Relaxed structures: P-6m2 WC(11-20) on Pm-3m Ni3Ge(111)

3 cells of WC(11-20) on 2 of Ni3Ge(111), with [1-100] along [10-1]; the film is strained by +1.5% and −1.0% in the plane and −0.1% along its normal. The learned potential PET-MAD placed the film on the substrate, for up to three pairs of terminations. DFT then relaxed up to 6 Å on each side of the interface, with the rest of the substrate held and the rest of the film rigid, and the same atoms of each slab alone.

The interface (24 C, 12 Ge, 36 Ni and 24 W atoms), relaxed in r2SCAN+rVV10:
96
Lattice="4.9824 0 0 0 8.6298 0 0 0 35.84" pbc="T T F"
Ge 2.49 1.442 6.782
Ge 4.981 5.757 6.782
Ni 0.001 1.446 6.892
Ni 1.247 3.598 6.891
Ni 3.745 3.596 6.897
Ni 2.492 5.76 6.892
Ni 1.253 7.911 6.897
Ni 3.738 7.913 6.891
Ni 1.247 0.727 8.883
Ni 3.725 0.724 8.879
Ge 0.002 2.878 8.873
Ni 2.49 2.872 8.882
Ni 1.234 5.039 8.879
Ni 3.738 5.042 8.883
Ge 2.493 7.193 8.873
Ni 4.982 7.187 8.882
Ge 0 0.002 10.907
Ni 2.489 0.001 10.9
Ni 1.246 2.159 10.902
Ni 3.735 2.156 10.899
Ge 2.491 4.317 10.907
Ni 4.981 4.316 10.9
Ni 1.244 6.471 10.899
Ni 3.737 6.474 10.902
Ni 0.003 1.473 12.915
Ge 2.488 1.481 12.915
Ge 0.003 5.744 12.914
Ni 1.236 7.928 12.905
Ni 3.736 7.951 12.893
Ni 1.264 3.59 12.988
Ni 3.735 3.603 13.028
Ni 2.507 5.757 12.954
Ge 2.535 7.29 14.834
Ni 1.264 0.784 14.899
Ni 3.764 0.862 14.922
Ni 4.941 7.235 14.893
Ge 4.957 2.978 15.044
Ni 1.195 5.055 14.976
Ni 3.7 5.133 15.104
Ni 2.492 2.945 15.23
Ni 1.383 6.667 16.734
Ge 4.891 8.608 16.826
Ni 2.546 0.101 16.912
Ni 0.973 2.055 17.023
Ge 2.534 4.534 17.081
Ni 4.963 4.483 17.21
Ni 3.88 6.665 17.733
Ni 3.503 2.255 17.757
W 1.487 0.439 19.066
C 4.903 1.887 19.054
W 1.461 3.32 19.14
W 1.469 6.162 19.095
C 4.91 4.751 19.152
C 4.897 7.609 19.151
W 3.981 0.437 20.47
C 2.313 1.855 20.513
W 3.979 3.302 20.458
C 2.334 4.757 20.503
W 3.989 6.196 20.468
C 2.323 7.633 20.486
C 4.8 1.873 21.933
C 4.804 4.752 21.931
C 4.804 7.636 21.938
W 1.486 0.437 21.956
W 1.486 3.314 21.958
W 1.492 6.194 21.953
W 3.977 0.44 23.385
C 2.316 1.879 23.4
W 3.978 3.316 23.383
C 2.318 4.756 23.397
W 3.979 6.193 23.387
C 2.318 7.629 23.398
W 1.487 0.44 24.846
C 4.804 1.877 24.841
W 1.487 3.317 24.846
C 4.804 4.754 24.841
W 1.487 6.193 24.846
C 4.804 7.631 24.841
W 3.987 0.439 26.286
C 2.315 1.876 26.286
W 3.987 3.316 26.286
C 2.315 4.753 26.286
W 3.987 6.192 26.286
C 2.315 7.629 26.286
W 1.494 0.44 27.787
C 4.823 1.876 27.754
W 1.494 3.317 27.787
C 4.823 4.752 27.754
W 1.494 6.193 27.787
C 4.823 7.629 27.754
W 3.887 0.438 29.08
C 2.442 1.874 29.05
W 3.887 3.314 29.08
C 2.442 4.751 29.05
W 3.887 6.191 29.08
C 2.442 7.628 29.05

The strained slab of P-6m2 WC(11-20) alone (24 C and 24 W atoms), relaxed in r2SCAN+rVV10:
48
Lattice="4.9824 0 0 0 8.6298 0 0 0 23.04" pbc="T T F"
W 1.418 0.544 6.549
W 1.418 3.421 6.549
W 1.418 6.297 6.549
C 4.958 1.982 6.591
C 4.958 4.859 6.591
C 4.958 7.735 6.591
W 3.998 0.544 7.882
C 2.35 1.982 7.889
W 3.998 3.421 7.882
C 2.35 4.859 7.889
W 3.998 6.297 7.882
C 2.35 7.735 7.889
W 1.509 0.544 9.357
C 4.824 1.982 9.352
W 1.509 3.421 9.357
C 4.824 4.859 9.352
W 1.509 6.297 9.357
C 4.824 7.735 9.352
W 3.992 0.544 10.794
C 2.333 1.982 10.806
W 3.992 3.421 10.794
C 2.333 4.859 10.806
W 3.992 6.297 10.794
C 2.333 7.736 10.806
C 4.819 1.982 12.248
C 4.819 4.858 12.248
C 4.819 7.735 12.248
W 1.503 0.544 12.253
W 1.503 3.421 12.253
W 1.503 6.298 12.253
W 4.003 0.543 13.693
C 2.33 1.98 13.693
W 4.003 3.42 13.693
C 2.33 4.857 13.693
W 4.003 6.297 13.693
C 2.33 7.734 13.693
W 1.51 0.544 15.194
C 4.838 1.98 15.162
W 1.51 3.421 15.194
C 4.838 4.856 15.162
W 1.51 6.298 15.194
C 4.838 7.733 15.162
W 3.902 0.542 16.487
C 2.457 1.979 16.457
W 3.902 3.418 16.487
C 2.457 4.855 16.457
W 3.902 6.295 16.487
C 2.457 7.732 16.457
